Relaxed structures: Fm-3m SnF3(100) on P4/nmm BiOF(001)

2 cells of SnF3(100) on 5 of BiOF(001), with [010] along [120]; the film is strained by −4.0% and −4.0% in the plane and −0.2% along its normal. The learned potential PET-MAD placed the film on the substrate, for up to three pairs of terminations. DFT then relaxed up to 6 Å on each side of the interface, with the rest of the substrate held and the rest of the film rigid, and the same atoms of each slab alone.

The interface (30 Bi, 90 F, 30 O and 20 Sn atoms), relaxed in r2SCAN+rVV10:
170
Lattice="3.7289 7.4578 0 -7.4578 3.7289 0 0 0 51.2" pbc="T T F"
F -5.457 3.902 6.8
F -1.728 3.902 6.8
F -5.457 7.631 6.8
F -1.728 7.631 6.8
F 2.001 7.631 6.8
Bi -0.102 1.746 7.624
Bi -3.831 5.475 7.624
Bi -0.102 5.475 7.624
Bi -3.831 9.204 7.624
Bi -0.102 9.204 7.624
O -1.885 1.847 8.932
O -3.744 3.707 8.931
O -0.016 3.707 8.931
O -5.613 5.576 8.932
O -1.885 5.576 8.932
O 1.844 5.576 8.932
O -3.744 7.436 8.931
O -0.016 7.436 8.931
O 3.713 7.435 8.931
O -1.885 9.305 8.932
Bi -5.639 3.669 10.22
Bi -1.91 3.669 10.22
Bi 1.819 3.669 10.22
Bi -1.91 7.398 10.22
Bi 1.819 7.398 10.22
F -3.68 1.938 11.093
F 0.049 1.938 11.093
F -3.68 5.666 11.093
F 0.049 5.666 11.093
F -3.68 9.395 11.093
F -5.593 3.729 12.973
F -1.864 3.729 12.973
F 1.864 3.729 12.973
F -1.864 7.458 12.973
F 1.864 7.458 12.973
Bi -3.729 1.864 13.823
Bi 0 1.864 13.823
Bi -3.729 5.593 13.823
Bi 0 5.593 13.823
Bi -3.729 9.322 13.823
O 0 0 15.121
O -1.864 1.864 15.121
O -3.729 3.729 15.121
O 0 3.729 15.121
O -5.593 5.593 15.121
O -1.864 5.593 15.121
O 1.864 5.593 15.121
O -3.729 7.458 15.121
O 0 7.458 15.121
O -1.864 9.322 15.121
Bi -5.593 3.729 16.418
Bi -1.864 3.729 16.418
Bi 1.864 3.729 16.418
Bi -1.864 7.458 16.418
Bi 1.864 7.458 16.418
F -3.729 1.864 17.268
F 0 1.864 17.268
F -3.729 5.593 17.268
F 0 5.593 17.268
F -3.729 9.322 17.268
F -5.551 7.354 19.115
F -1.902 3.643 19.171
F -5.535 3.72 19.18
F -1.829 7.538 19.168
F 1.765 7.604 19.172
Bi -0.078 1.901 20.001
Bi -3.81 5.58 20.007
Bi -0.062 5.687 20.012
Bi -3.709 9.317 20.002
Bi -3.741 1.923 20.059
O -0.04 3.768 21.241
O 1.836 5.618 21.197
O -5.622 5.612 21.263
O -1.902 5.634 21.287
O -3.771 7.463 21.257
O 3.68 7.459 21.286
O -1.884 1.893 21.398
O -3.738 3.756 21.442
O -0.029 7.527 21.361
O -1.91 9.344 21.365
Bi -1.807 3.75 22.608
Bi 1.79 3.815 22.608
Bi -5.74 3.858 22.611
Bi 1.839 7.358 22.627
Bi -1.975 7.465 22.572
F 0.128 5.646 23.222
F 0.188 1.843 23.316
F -3.993 9.196 23.348
F -3.845 5.889 23.617
F -1.097 9.302 24.234
F -2.308 1.971 24.317
F 0.478 3.845 25.117
F -6.592 3.525 25.363
F -1.739 5.756 25.434
F -3.964 4.072 25.717
F 1.094 6.571 25.675
Sn -3.781 6.302 25.978
Sn -1.394 9.921 26.095
Sn -1.288 1.517 26.152
F -2.433 8.275 26.389
Sn -0.032 5.167 26.474
F 0.297 9.108 26.777
F -1.284 3.647 27.04
F 1.305 4.361 27.693
F -5.505 3.105 27.897
F -0.673 6.285 27.889
F -3.355 5.771 28.122
F 2.33 7.712 28.16
F -2.828 1.574 30.126
F -0.039 1.71 30.117
Sn 0.499 3.978 30.122
F -4.549 4.378 30.126
F -1.765 4.523 30.112
Sn -3.229 5.843 30.12
F 1.045 6.242 30.126
F -4.692 7.168 30.126
F -1.904 7.303 30.117
Sn 2.364 7.708 30.12
Sn -1.365 9.572 30.122
F -3.63 10.116 30.112
F -3.228 5.84 32.101
F 2.366 7.705 32.101
F 0.489 3.98 32.469
F -1.376 9.573 32.469
F -3.768 3.574 34.449
F 1.825 5.438 34.449
F -5.494 6.387 34.444
F 0.099 8.252 34.444
F -0.82 2.513 34.458
F -6.556 3.439 34.458
Sn 0.5 3.979 34.451
F -0.963 5.303 34.458
Sn -3.229 5.843 34.453
Sn 2.364 7.707 34.453
F -2.684 8.107 34.458
Sn -1.365 9.572 34.451
F 0.501 3.976 36.432
F -1.363 9.569 36.432
F -3.24 5.845 36.801
F 2.353 7.709 36.801
F -2.828 1.574 38.789
F -0.039 1.71 38.78
Sn 0.499 3.978 38.785
F -4.549 4.378 38.789
F -1.765 4.523 38.775
Sn -3.229 5.843 38.783
F 1.045 6.242 38.789
F -4.692 7.168 38.789
F -1.904 7.303 38.78
Sn 2.364 7.708 38.783
Sn -1.365 9.572 38.785
F -3.63 10.116 38.775
F -0.573 3.423 40.808
F -3.182 5.8 40.806
F 2.412 7.664 40.806
F -2.438 9.016 40.808
F -4.603 3.526 41.895
F 0.991 5.39 41.895
F -5.654 6.461 41.96
F -0.06 8.326 41.96
Sn 0.152 3.692 42.619
Sn -1.713 9.286 42.619
Sn -3.753 5.496 42.897
Sn 1.84 7.361 42.897
F -1.533 4.686 43.016
F -3.397 10.28 43.016
F -0.719 1.956 43.085
F -2.584 7.55 43.085
F 0.981 3.99 44.32
F -0.883 9.583 44.32

The strained slab of Fm-3m SnF3(100) alone (60 F and 20 Sn atoms), relaxed in r2SCAN+rVV10:
80
Lattice="3.7289 7.4578 0 -7.4578 3.7289 0 0 0 33.6" pbc="T T F"
F 0.07 4.055 6.916
F -1.792 9.65 6.915
F -3.86 4.209 8.178
F 1.731 6.073 8.178
F -4.919 7.068 8.259
F 0.676 8.932 8.26
Sn -0.86 0.659 8.364
Sn -2.725 6.253 8.365
Sn -4.742 2.473 8.633
Sn 0.85 4.337 8.633
F -0.004 2.639 9.324
F -6.401 3.44 9.255
F -0.808 5.305 9.256
F -1.866 8.232 9.323
F -4.039 2.746 10.44
F 1.552 4.612 10.44
F -3.256 5.962 10.443
F 2.338 7.826 10.442
F -2.808 1.648 12.476
F -0.02 1.783 12.467
Sn 0.519 4.052 12.472
F -4.529 4.452 12.477
F -1.746 4.597 12.463
Sn -3.21 5.917 12.47
F 1.064 6.316 12.477
F -4.673 7.241 12.476
F -1.885 7.377 12.467
Sn 2.383 7.782 12.47
Sn -1.346 9.646 12.472
F -3.611 10.19 12.463
F -3.208 5.914 14.451
F 2.385 7.779 14.451
F 0.508 4.054 14.82
F -1.356 9.647 14.82
F -0.8 2.587 16.808
F -6.537 3.513 16.808
F -3.749 3.648 16.799
Sn 0.519 4.053 16.802
F -0.944 5.377 16.808
F 1.844 5.512 16.799
Sn -3.21 5.917 16.804
F -5.475 6.461 16.794
Sn 2.383 7.781 16.804
F -2.665 8.18 16.808
F 0.118 8.326 16.794
Sn -1.346 9.646 16.802
F 0.521 4.05 18.783
F -1.344 9.643 18.783
F -3.221 5.918 19.151
F 2.372 7.783 19.151
F -2.808 1.648 21.14
F -0.02 1.783 21.131
Sn 0.519 4.052 21.136
F -4.529 4.452 21.14
F -1.746 4.597 21.126
Sn -3.21 5.917 21.133
F 1.064 6.316 21.14
F -4.673 7.241 21.14
F -1.885 7.377 21.131
Sn 2.383 7.782 21.133
Sn -1.346 9.646 21.136
F -3.611 10.19 21.126
F -0.554 3.497 23.158
F -3.162 5.874 23.157
F 2.431 7.738 23.157
F -2.418 9.09 23.158
F -4.583 3.599 24.245
F 1.01 5.464 24.245
F -5.634 6.535 24.311
F -0.041 8.4 24.311
Sn 0.171 3.766 24.969
Sn -1.693 9.36 24.969
Sn -3.734 5.57 25.248
Sn 1.86 7.435 25.248
F -0.7 2.03 25.436
F -1.513 4.76 25.366
F -2.564 7.624 25.436
F -3.378 10.353 25.366
F 1.001 4.064 26.671
F -0.864 9.657 26.671
